Relaxed surfaces of SiC (P63mc)

Miller indices refer to the conventional cell with roughly a = 3.1 Å, c = 5.0 Å. A slab's termination, or an adsorbate's site, needn't be the most stable one. Unless it was free, the lattice is the bulk crystal's, which may come from another functional.

A (10-10) slab (16 C and 16 Si atoms), relaxed in r2SCAN with the first 8 atoms held:
32
Lattice="3.0753 0 0 0 5.0483 0 0 0 33.2507" pbc="T T F"
Si 0 0.001 14.85
C 0 1.898 14.85
Si 1.538 2.525 15.738
C 1.538 4.422 15.738
Si 1.538 0.001 17.513
C 1.538 1.898 17.513
Si 0 2.525 18.401
C 0 4.422 18.401
C 1.538 1.826 6.952
Si 1.538 0.106 7.106
Si 0 2.467 7.676
C 0 4.357 7.711
Si 0 0.015 9.543
C 0 1.9 9.528
Si 1.538 2.513 10.404
C 1.538 4.416 10.405
Si 1.538 0.003 12.189
C 1.538 1.897 12.19
Si 0 2.522 13.073
C 0 4.42 13.071
C 0 1.896 20.179
Si 0 5.046 20.178
Si 1.538 2.527 21.061
C 1.538 4.421 21.06
C 1.538 1.892 22.846
Si 1.538 5.037 22.847
Si 0 2.539 23.707
C 0 4.424 23.723
C 0 1.833 25.539
Si 0 4.991 25.574
Si 1.538 2.631 26.144
C 1.538 4.35 26.298
